Relaxed structures from a DFT study of these cases:
- a regular Si-Si bond with added F near the interface of nitrided SiO2 on Si(001)
- a regular Si-Si bond near the interface of nitrided SiO2 on Si(001)

They can include metastable forms and reference structures, such as a clean host or a free molecule. Learned potentials proposed many of the starting structures, and made any amorphous part.

A periodic cell (FH5N9O79Si169, charge -1), relaxed in r2SCAN:
263
Lattice="12.1738 0 0 0 12.1738 0 0.1774 0.0424 29.7856" pbc="T T T"
O 0.748 5.77 0.125
O 4.861 9.851 0.16
O 7.218 2.595 0.298
Si 10.698 11.724 0.331
Si 1.614 0.291 0.365
Si 4.036 5.383 0.548
Si 8.767 3.05 0.553
O 1.291 3.411 0.635
Si 10.77 7.883 0.593
Si 6.361 10.367 0.602
Si 5.784 1.916 0.66
Si 8.491 6.995 0.726
Si 3.415 9.282 0.717
Si 0.078 6.341 1.554
Si 9.795 1.261 1.732
Si 1.415 2.21 1.745
Si 10.946 9.877 1.806
Si 4.858 3.665 1.899
Si 8.616 4.964 1.883
Si 3.759 7.292 1.868
Si 7.35 8.646 1.898
Si 6.107 0.038 1.995
Si 2.422 10.938 1.963
Si 11.648 1.842 3.099
Si 10.565 5.44 3.087
Si 1.843 6.755 3.119
Si 8.03 0.616 3.214
Si 3.083 2.97 3.248
Si 6.743 4.323 3.195
Si 5.56 7.918 3.237
Si 9.168 9.285 3.242
Si 0.599 10.303 3.243
Si 4.246 11.642 3.295
Si 9.862 7.328 4.443
Si 0.04 0.026 4.529
Si 7.384 2.474 4.531
Si 11.061 3.649 4.521
Si 2.435 4.883 4.483
Si 6.153 6.106 4.597
Si 1.257 8.506 4.583
Si 4.903 9.76 4.566
Si 3.706 1.245 4.685
Si 8.583 11.027 4.658
Si 5.579 1.859 5.947
Si 9.213 3.078 5.889
Si 0.668 4.277 5.912
Si 4.276 5.487 5.879
Si 8.032 6.721 5.867
Si 11.607 7.917 5.917
Si 3.092 9.133 5.925
Si 6.729 10.378 5.938
Si 1.843 0.621 5.952
Si 10.434 11.612 5.959
Si 6.147 0.022 7.306
Si 9.81 1.267 7.287
Si 1.267 2.468 7.293
Si 4.922 3.688 7.274
Si 8.608 4.907 7.261
Si 0.052 6.1 7.278
Si 3.699 7.301 7.275
Si 7.382 8.532 7.254
Si 11.026 9.752 7.285
Si 2.479 10.957 7.285
Si 7.99 0.627 8.638
Si 3.101 3.068 8.646
Si 6.759 4.309 8.619
Si 10.415 5.511 8.649
Si 1.878 6.704 8.648
Si 5.545 7.912 8.616
Si 9.19 9.147 8.636
Si 4.307 11.58 8.639
Si 11.625 1.868 8.658
Si 0.676 10.338 8.657
Si 3.694 1.231 9.99
Si 7.375 2.467 9.964
Si 11.035 3.702 10.009
Si 2.515 4.899 10.027
Si 6.154 6.117 10.016
Si 9.793 7.331 10.021
Si 1.27 8.514 10.031
Si 4.915 9.737 9.983
Si 8.588 10.967 9.998
Si 0.069 12.186 9.981
Si 5.538 1.854 11.3
Si 9.199 3.089 11.328
Si 6.742 10.35 11.333
Si 10.431 11.571 11.337
Si 1.88 0.608 11.364
Si 0.691 4.282 11.382
Si 4.338 5.533 11.408
Si 7.975 6.707 11.393
Si 11.61 7.931 11.402
Si 3.098 9.128 11.384
Si 6.112 0.02 12.64
Si 9.843 1.256 12.631
Si 1.316 2.442 12.722
Si 5.006 3.674 12.691
Si 8.579 4.864 12.75
Si 7.343 8.542 12.732
Si 2.437 10.94 12.741
Si 12.224 6.093 12.752
Si 3.72 7.359 12.817
Si 11.007 9.776 12.759
Si 7.97 0.692 13.885
Si 11.65 1.822 14.05
Si 3.201 3.053 14.018
Si 4.287 11.564 14.023
Si 6.796 4.192 14.144
Si 10.42 5.411 14.113
Si 1.84 6.735 14.137
Si 9.159 9.171 14.083
Si 5.574 7.97 14.193
Si 0.624 10.367 14.189
Si 8.522 11.108 15.283
Si 3.789 1.225 15.378
Si 2.549 4.855 15.363
Si 9.791 7.281 15.363
Si 12.179 0.051 15.532
Si 7.58 2.384 15.456
Si 11.053 3.585 15.487
Si 6.176 6.029 15.48
Si 4.966 9.887 15.538
Si 1.185 8.526 15.585
Si 5.816 1.311 16.588
Si 1.879 0.928 16.72
Si 0.894 3.882 16.683
Si 4.19 5.832 16.724
Si 7.929 6.964 16.709
Si 6.62 11.231 16.679
Si 10.085 12.155 16.667
Si 3.191 8.9 16.789
Si 11.379 8.069 16.87
H 10.795 9.437 16.924
Si 9.62 2.422 16.96
O 3.723 7.371 17.025
O 7.253 8.482 17.003
O 1.469 2.437 17.234
H 5.585 1.81 17.973
O 0.725 4.892 17.956
O 2.32 12.168 18.003
F 10.847 2.259 18.133
O 8.689 3.337 18.074
O 4.239 5.187 18.23
N 9.945 11.313 18.227
N 7.175 10.8 18.348
N 3.009 9.507 18.432
O 0.411 10.471 18.377
Si 7.039 9.094 18.506
Si 1.947 10.809 18.804
Si 8.396 6.656 18.999
O 5.563 8.718 19.02
Si 8.467 11.673 19.079
Si 11.183 7.461 19.224
Si 11.185 10.578 19.189
O 8.192 1.103 19.285
O 8.112 8.249 19.408
Si 8.285 2.721 19.508
Si 0.83 5.218 19.53
O 7.153 5.776 19.532
Si 4.065 8.752 19.593
Si 3.793 5.614 19.736
N 9.943 6.198 19.651
O 0.419 6.79 19.719
O 3.675 7.217 19.943
O 6.816 3.237 20.022
N 10.958 9.013 20.04
O 2.332 4.986 20.08
O 11.879 4.346 20.301
O 1.959 11.041 20.407
O 11.328 11.695 20.381
Si 6.516 4.731 20.578
O 8.743 11.153 20.602
Si 10.349 4.789 20.673
O 4.925 4.979 20.711
N 9.352 3.314 20.776
O 4.048 9.636 20.963
Si 10.072 11.677 21.404
Si 2.911 10.584 21.626
Si 10.725 9.018 21.77
O 7.324 5.036 21.958
O 9.804 0.898 22.084
O 10.467 5.345 22.224
O 9.419 8.188 22.244
Si 9.294 2.408 22.278
O 3.469 11.946 22.295
O 10.467 10.498 22.417
O 12.027 8.478 22.581
O 2.162 9.716 22.756
O 7.836 2.254 23.026
O 5.841 0.511 23.082
O 10.368 3.011 23.317
Si 7.035 5.671 23.407
Si 4.302 0.321 23.549
Si 10.971 4.492 23.506
O 5.436 5.566 23.491
O 0.407 4.445 23.6
O 7.432 7.232 23.584
Si 0.938 9.112 23.6
Si 8.748 8.179 23.726
Si 6.984 1.242 23.975
O 2.881 5.25 24.004
O 3.844 1.774 24.147
O 8.389 9.665 24.3
O 7.919 0.092 24.573
O 7.765 4.786 24.556
Si 4.351 5.442 24.646
O 1.416 7.917 24.582
O 0.367 10.279 24.555
Si 1.553 4.646 24.706
H 9.676 7.557 24.664
O 4.153 11.4 24.738
O 10.357 5.04 24.897
Si 8.735 11.011 25.145
O 10.29 11.466 25.081
O 6.178 1.968 25.227
Si 4.619 2.463 25.426
O 1.864 3.299 25.541
O 4.644 4.085 25.485
O 4.483 6.79 25.531
Si 8.968 4.643 25.635
Si 11.662 10.924 25.73
O 1.081 5.657 25.855
Si 0.886 7.232 25.948
O 5.352 9.389 25.894
Si 4.352 10.656 26.14
O 9.049 3.145 26.249
O 11.489 7.445 26.223
Si 5.251 7.865 26.473
O 0.357 12.056 26.485
O 2.97 10.011 26.712
O 8.366 10.77 26.701
O 6.727 7.352 26.803
N 3.764 2.047 26.888
O 8.721 5.656 26.852
O 11.252 9.887 26.896
Si 2.282 2.937 27.066
O 1.69 7.785 27.223
O 4.85 11.751 27.246
O 9.203 8.204 27.254
Si 10.802 8.411 27.315
O 10.795 1.49 27.469
Si 8.142 7.01 27.484
Si 9.392 2.269 27.577
O 1.148 2.026 27.732
Si 2.855 8.747 27.732
Si 12.241 0.846 27.757
N 8.229 1.052 27.846
H 7.264 1.348 27.767
O 4.288 7.971 27.777
Si 4.205 0.852 28.04
O 2.336 4.249 28.042
Si 8.44 11.553 28.116
O 9.539 3.314 28.828
O 11.34 8.099 28.794
O 9.86 11.333 28.893
O 2.944 0.416 28.963
O 5.342 1.488 29.001
O 7.292 10.854 29.018
O 7.932 6.791 29.058
H 5.119 5.621 29.17
O 2.546 9.197 29.24
N 0.211 0.109 29.339
Si 2.093 4.701 29.6

A periodic cell (FH5N9O79Si169, charge -3), relaxed in r2SCAN:
263
Lattice="12.1738 0 0 0 12.1738 0 0.1774 0.0424 29.7856" pbc="T T T"
O 0.776 5.764 0.114
O 4.869 9.854 0.142
O 7.222 2.599 0.254
Si 1.626 0.286 0.371
Si 10.716 11.714 0.352
Si 8.77 3.045 0.567
O 1.319 3.382 0.598
Si 4.053 5.379 0.554
Si 10.782 7.86 0.592
Si 6.368 10.355 0.618
Si 5.8 1.919 0.668
Si 8.515 7.001 0.74
Si 3.434 9.281 0.734
Si 0.069 6.32 1.551
Si 9.796 1.258 1.732
Si 1.422 2.204 1.74
Si 10.948 9.853 1.797
Si 4.873 3.664 1.909
Si 8.624 4.965 1.879
Si 3.767 7.287 1.871
Si 7.353 8.639 1.908
Si 6.12 0.037 1.992
Si 2.425 10.937 1.97
Si 11.653 1.855 3.081
Si 10.559 5.471 3.088
Si 1.833 6.751 3.104
Si 8.035 0.623 3.213
Si 3.082 2.979 3.24
Si 6.757 4.33 3.199
Si 5.561 7.922 3.243
Si 9.176 9.273 3.241
Si 0.592 10.306 3.234
Si 4.25 11.647 3.293
Si 9.842 7.322 4.448
Si 0.031 0.039 4.505
Si 7.387 2.478 4.529
Si 11.04 3.661 4.507
Si 2.438 4.892 4.471
Si 6.149 6.113 4.611
Si 1.242 8.501 4.569
Si 4.896 9.763 4.563
Si 3.699 1.257 4.678
Si 8.573 11.025 4.653
Si 1.83 0.633 5.935
Si 5.572 1.871 5.942
Si 9.206 3.097 5.892
Si 0.657 4.284 5.893
Si 4.269 5.5 5.884
Si 8.014 6.74 5.892
Si 11.587 7.928 5.908
Si 3.074 9.141 5.918
Si 6.715 10.391 5.938
Si 10.422 11.629 5.95
Si 6.129 0.035 7.298
Si 9.791 1.281 7.279
Si 1.252 2.477 7.28
Si 4.91 3.696 7.268
Si 8.583 4.912 7.257
Si 12.202 6.108 7.256
Si 3.685 7.318 7.271
Si 7.348 8.549 7.256
Si 11.003 9.765 7.269
Si 2.458 10.972 7.273
Si 7.97 0.646 8.629
Si 11.604 1.884 8.65
Si 3.087 3.076 8.634
Si 6.739 4.32 8.613
Si 10.395 5.524 8.631
Si 1.847 6.722 8.625
Si 5.521 7.948 8.619
Si 9.166 9.169 8.622
Si 0.649 10.371 8.64
Si 4.281 11.594 8.633
Si 12.211 0.031 9.985
Si 3.659 1.238 9.995
Si 7.349 2.479 9.966
Si 11.006 3.715 10.001
Si 2.477 4.911 9.993
Si 6.126 6.137 10
Si 9.769 7.348 9.997
Si 1.25 8.546 9.998
Si 4.898 9.767 9.999
Si 8.562 10.989 9.999
Si 5.51 1.858 11.298
Si 9.168 3.112 11.326
Si 10.397 11.593 11.348
Si 1.836 0.633 11.381
Si 0.669 4.286 11.365
Si 4.285 5.573 11.361
Si 7.947 6.731 11.372
Si 11.593 7.965 11.356
Si 3.071 9.151 11.367
Si 6.726 10.394 11.358
Si 9.817 1.286 12.641
Si 4.91 3.7 12.611
Si 6.108 0.066 12.694
Si 8.552 4.897 12.731
Si 12.231 6.134 12.68
Si 7.32 8.559 12.719
Si 10.975 9.78 12.744
Si 2.428 10.953 12.73
Si 1.241 2.457 12.764
Si 3.694 7.381 12.799
Si 7.981 0.763 13.958
Si 3.159 3.066 14.013
Si 6.661 4.282 14.031
Si 10.452 5.468 14.027
Si 4.261 11.58 14.048
Si 11.563 1.853 14.128
Si 1.822 6.732 14.12
Si 9.139 9.155 14.08
Si 5.544 7.997 14.173
Si 0.625 10.328 14.15
Si 8.488 11.09 15.272
Si 3.759 1.253 15.392
Si 7.395 2.546 15.418
Si 2.492 4.845 15.367
Si 6.127 6.074 15.448
Si 9.762 7.25 15.351
Si 10.922 3.69 15.51
Si 4.947 9.89 15.543
Si 12.225 12.169 15.486
Si 1.177 8.507 15.581
Si 5.775 1.318 16.627
Si 8.827 4.028 16.644
Si 1.847 0.927 16.72
Si 0.805 3.886 16.674
Si 4.16 5.827 16.702
Si 7.992 6.678 16.717
Si 6.607 11.223 16.688
Si 10.202 11.848 16.653
Si 3.183 8.889 16.787
F 9.843 1.233 16.947
Si 11.372 8.008 16.86
H 10.809 9.382 16.931
O 7.287 8.347 16.991
O 3.681 7.355 17.057
O 1.305 2.403 17.236
H 5.539 1.796 18.018
O 0.715 4.874 17.977
O 2.289 12.172 18.016
O 8.908 3.513 18.244
O 4.254 5.168 18.211
N 9.977 11.183 18.25
N 7.205 10.764 18.329
Si 7.079 9.028 18.441
N 3.032 9.501 18.438
O 0.433 10.417 18.412
Si 1.967 10.795 18.81
Si 8.417 6.644 19.015
O 5.594 8.714 19.006
Si 8.49 11.642 19.06
O 8.269 1.099 19.211
Si 11.196 7.419 19.237
Si 11.217 10.504 19.235
O 8.142 8.239 19.416
Si 8.372 2.704 19.512
Si 0.852 5.201 19.544
O 7.168 5.789 19.594
Si 4.103 8.733 19.58
Si 3.827 5.589 19.72
N 9.963 6.173 19.696
O 0.441 6.767 19.744
O 3.726 7.192 19.948
O 6.882 3.206 19.998
O 2.36 4.969 20.076
N 10.985 8.963 20.078
O 11.905 4.319 20.323
O 1.986 11.038 20.413
O 11.337 11.658 20.396
Si 6.546 4.687 20.578
O 8.741 11.173 20.605
Si 10.373 4.763 20.703
O 4.947 4.914 20.689
N 9.409 3.258 20.82
O 4.071 9.613 20.959
Si 10.078 11.644 21.419
Si 2.94 10.562 21.623
Si 10.742 8.97 21.8
O 7.334 4.952 21.98
O 9.851 0.858 22.127
Si 9.333 2.366 22.32
O 10.481 5.307 22.257
O 9.445 8.133 22.276
O 3.494 11.925 22.297
O 10.458 10.454 22.422
O 12.048 8.453 22.616
O 2.181 9.695 22.749
O 5.859 0.493 23.084
O 7.87 2.211 23.053
O 10.399 2.973 23.363
Si 7.047 5.628 23.41
Si 10.987 4.462 23.543
O 5.446 5.536 23.484
Si 4.321 0.301 23.555
O 0.424 4.428 23.616
O 7.434 7.194 23.565
Si 0.968 9.103 23.616
Si 8.754 8.13 23.748
Si 7 1.207 23.995
O 2.898 5.238 24.005
O 3.861 1.755 24.146
O 8.41 9.62 24.32
O 0.394 10.283 24.55
O 7.915 0.039 24.581
O 7.779 4.766 24.572
Si 4.369 5.424 24.648
O 1.462 7.918 24.598
Si 1.576 4.634 24.718
H 9.658 7.488 24.693
O 4.168 11.379 24.738
O 10.37 5.012 24.929
O 10.302 11.441 25.066
O 6.189 1.942 25.233
Si 8.752 10.973 25.163
Si 4.631 2.442 25.434
O 1.893 3.288 25.541
O 4.665 4.065 25.481
O 4.509 6.776 25.524
Si 8.973 4.618 25.665
Si 11.678 10.917 25.728
O 1.103 5.652 25.857
O 5.372 9.376 25.89
Si 0.915 7.227 25.959
Si 4.372 10.642 26.148
O 11.517 7.446 26.205
O 9.045 3.117 26.261
Si 5.274 7.851 26.473
O 0.368 12.051 26.477
O 2.992 9.992 26.712
O 8.396 10.744 26.717
O 6.753 7.339 26.783
N 3.776 2.028 26.887
O 8.722 5.632 26.876
O 11.266 9.874 26.88
Si 2.298 2.926 27.075
O 1.718 7.77 27.233
O 9.227 8.179 27.226
O 4.871 11.743 27.24
Si 10.823 8.397 27.314
O 10.8 1.469 27.449
Si 8.157 7.001 27.498
Si 9.398 2.244 27.596
O 1.148 2.023 27.713
Si 2.88 8.735 27.747
Si 12.248 0.834 27.762
O 4.311 7.956 27.773
N 8.237 1.025 27.853
H 7.272 1.331 27.857
Si 4.218 0.836 28.05
O 2.363 4.244 28.032
Si 8.46 11.529 28.139
O 9.555 3.293 28.833
O 11.364 8.09 28.781
O 2.945 0.395 28.943
O 9.886 11.319 28.895
O 5.349 1.482 29.003
O 7.305 10.828 29.022
O 7.931 6.815 29.065
H 5.129 5.608 29.168
O 2.569 9.192 29.244
N 0.222 0.102 29.333
Si 2.117 4.696 29.601

A periodic cell (FH5N9O79Si169, charge -2, net moment 1 μB), relaxed in r2SCAN:
263
Lattice="12.1738 0 0 0 12.1738 0 0.1774 0.0424 29.7856" pbc="T T T"
O 0.766 5.766 0.119
O 4.865 9.852 0.155
O 7.218 2.597 0.276
Si 10.709 11.716 0.346
Si 1.621 0.287 0.371
Si 8.767 3.046 0.563
O 1.309 3.394 0.615
Si 4.047 5.382 0.553
Si 10.777 7.867 0.594
Si 6.365 10.359 0.615
Si 5.792 1.917 0.666
Si 8.505 6.998 0.736
Si 3.425 9.28 0.73
Si 0.071 6.327 1.551
Si 9.795 1.259 1.732
Si 1.419 2.206 1.743
Si 10.946 9.861 1.803
Si 4.865 3.665 1.904
Si 8.619 4.964 1.882
Si 3.762 7.289 1.874
Si 7.351 8.642 1.905
Si 6.112 0.037 1.996
Si 2.421 10.937 1.969
Si 11.649 1.851 3.088
Si 10.559 5.46 3.088
Si 1.833 6.753 3.111
Si 8.031 0.622 3.214
Si 3.081 2.978 3.244
Si 6.749 4.329 3.198
Si 5.559 7.922 3.243
Si 9.17 9.279 3.243
Si 0.592 10.306 3.24
Si 4.245 11.647 3.294
Si 9.847 7.325 4.444
Si 0.032 0.036 4.514
Si 7.383 2.478 4.528
Si 11.046 3.658 4.511
Si 2.433 4.891 4.477
Si 6.148 6.112 4.605
Si 1.243 8.503 4.574
Si 4.895 9.764 4.564
Si 3.699 1.255 4.68
Si 8.572 11.029 4.654
Si 1.831 0.632 5.939
Si 5.573 1.868 5.942
Si 9.205 3.092 5.889
Si 0.657 4.283 5.9
Si 4.268 5.499 5.882
Si 8.019 6.735 5.881
Si 11.588 7.928 5.91
Si 3.076 9.141 5.919
Si 6.715 10.39 5.938
Si 10.422 11.626 5.951
Si 6.131 0.033 7.303
Si 9.794 1.279 7.28
Si 1.254 2.476 7.285
Si 4.911 3.695 7.267
Si 8.589 4.912 7.257
Si 12.204 6.109 7.26
Si 3.686 7.316 7.272
Si 7.357 8.548 7.253
Si 11.006 9.765 7.273
Si 2.462 10.971 7.273
Si 7.974 0.642 8.632
Si 3.09 3.074 8.635
Si 6.742 4.319 8.613
Si 10.398 5.522 8.636
Si 1.851 6.72 8.627
Si 5.527 7.943 8.617
Si 9.169 9.168 8.626
Si 0.654 10.367 8.64
Si 4.284 11.592 8.635
Si 11.607 1.881 8.652
Si 12.217 0.029 9.984
Si 3.663 1.236 9.995
Si 7.354 2.477 9.963
Si 11.011 3.713 10.002
Si 2.481 4.909 9.993
Si 6.131 6.135 9.999
Si 9.773 7.346 9.999
Si 1.255 8.544 9.999
Si 4.906 9.764 9.995
Si 8.567 10.988 10
Si 5.514 1.856 11.295
Si 9.173 3.11 11.326
Si 10.405 11.591 11.347
Si 1.841 0.631 11.381
Si 0.675 4.283 11.367
Si 4.289 5.57 11.36
Si 7.952 6.729 11.372
Si 11.598 7.962 11.357
Si 3.078 9.146 11.365
Si 6.731 10.39 11.358
Si 9.824 1.284 12.641
Si 4.916 3.698 12.611
Si 6.114 0.065 12.693
Si 8.558 4.895 12.732
Si 12.236 6.131 12.68
Si 7.325 8.558 12.722
Si 10.981 9.777 12.744
Si 2.436 10.951 12.726
Si 1.247 2.453 12.762
Si 3.701 7.38 12.799
Si 7.987 0.758 13.955
Si 3.164 3.064 14.009
Si 6.668 4.279 14.031
Si 10.456 5.465 14.028
Si 4.268 11.58 14.045
Si 11.569 1.851 14.126
Si 1.828 6.731 14.116
Si 9.146 9.152 14.081
Si 0.633 10.325 14.145
Si 5.549 7.996 14.175
Si 8.493 11.086 15.27
Si 3.765 1.253 15.391
Si 7.404 2.541 15.413
Si 2.497 4.843 15.363
Si 6.133 6.071 15.447
Si 9.767 7.248 15.352
Si 10.925 3.686 15.509
Si 4.953 9.889 15.541
Si 12.23 12.166 15.483
Si 1.181 8.505 15.579
Si 5.782 1.318 16.623
Si 8.832 4.026 16.643
Si 1.851 0.923 16.719
Si 0.809 3.885 16.672
Si 4.164 5.825 16.701
Si 7.992 6.692 16.718
Si 6.613 11.221 16.685
Si 10.207 11.845 16.655
Si 3.186 8.889 16.788
F 9.851 1.232 16.936
Si 11.376 8.01 16.86
H 10.818 9.388 16.91
O 3.687 7.354 17.043
O 7.287 8.35 16.988
O 1.31 2.401 17.225
H 5.55 1.801 18.013
O 0.72 4.876 17.97
O 2.294 12.166 18.009
O 8.909 3.511 18.239
O 4.254 5.167 18.207
N 9.979 11.181 18.248
N 7.207 10.765 18.324
Si 7.078 9.03 18.442
N 3.032 9.499 18.435
O 0.433 10.417 18.41
Si 1.967 10.792 18.811
Si 8.418 6.644 19.017
O 5.592 8.716 19.001
Si 8.492 11.644 19.059
O 8.271 1.1 19.202
Si 11.196 7.421 19.241
Si 11.218 10.505 19.238
O 8.141 8.24 19.414
Si 8.372 2.704 19.511
Si 0.853 5.201 19.541
O 7.169 5.786 19.586
Si 4.103 8.732 19.582
Si 3.828 5.587 19.719
N 9.964 6.175 19.692
O 0.442 6.768 19.737
O 3.726 7.191 19.942
O 6.882 3.205 19.994
O 2.361 4.967 20.071
N 10.985 8.964 20.08
O 11.904 4.318 20.313
O 1.986 11.037 20.412
O 11.335 11.661 20.397
Si 6.546 4.687 20.575
O 8.74 11.174 20.602
Si 10.373 4.762 20.699
O 4.948 4.913 20.685
N 9.408 3.259 20.817
O 4.069 9.612 20.959
Si 10.075 11.646 21.42
Si 2.938 10.562 21.625
Si 10.738 8.972 21.803
O 7.334 4.957 21.976
O 9.845 0.86 22.126
Si 9.328 2.368 22.32
O 10.485 5.308 22.252
O 9.441 8.134 22.276
O 3.491 11.925 22.298
O 10.455 10.456 22.423
O 12.044 8.454 22.619
O 2.178 9.695 22.75
O 5.855 0.493 23.087
O 7.864 2.215 23.052
O 10.393 2.976 23.363
Si 7.043 5.63 23.407
Si 10.987 4.463 23.539
O 5.443 5.53 23.484
Si 4.316 0.303 23.556
O 0.423 4.425 23.614
O 7.428 7.197 23.565
Si 0.966 9.103 23.618
Si 8.747 8.132 23.747
Si 6.997 1.211 23.994
O 2.895 5.237 24.009
O 3.858 1.757 24.148
O 8.403 9.622 24.319
O 7.916 0.046 24.583
O 7.778 4.768 24.569
Si 4.367 5.423 24.649
O 1.458 7.918 24.602
O 0.393 10.281 24.555
Si 1.571 4.633 24.718
H 9.65 7.492 24.695
O 4.161 11.383 24.742
O 10.37 5.017 24.925
O 10.299 11.438 25.073
O 6.187 1.942 25.237
Si 8.747 10.974 25.16
Si 4.629 2.443 25.434
O 1.885 3.287 25.545
O 4.66 4.066 25.487
O 4.508 6.775 25.525
Si 8.974 4.624 25.658
Si 11.676 10.916 25.731
O 1.097 5.649 25.858
O 5.366 9.377 25.891
Si 0.909 7.224 25.959
Si 4.365 10.642 26.147
O 11.512 7.445 26.213
O 9.046 3.124 26.26
Si 5.269 7.852 26.473
O 0.364 12.054 26.481
O 2.984 9.991 26.714
O 8.387 10.746 26.716
O 6.749 7.344 26.79
N 3.773 2.029 26.89
O 8.724 5.637 26.871
O 11.27 9.877 26.891
Si 2.295 2.926 27.075
O 1.711 7.765 27.238
O 9.224 8.186 27.238
O 4.862 11.739 27.247
Si 10.821 8.4 27.317
O 10.798 1.475 27.462
Si 8.156 7.002 27.493
Si 9.396 2.251 27.592
O 1.15 2.022 27.727
Si 2.874 8.733 27.744
Si 12.246 0.837 27.763
H 7.269 1.332 27.821
O 4.307 7.957 27.775
N 8.235 1.031 27.854
Si 4.213 0.837 28.048
O 2.357 4.242 28.039
Si 8.453 11.534 28.132
O 9.547 3.299 28.834
O 11.357 8.092 28.79
O 9.876 11.32 28.898
O 2.946 0.4 28.955
O 5.347 1.48 29.005
O 7.3 10.837 29.024
O 7.933 6.807 29.063
H 5.127 5.618 29.171
O 2.563 9.189 29.244
N 0.217 0.102 29.338
Si 2.109 4.698 29.601
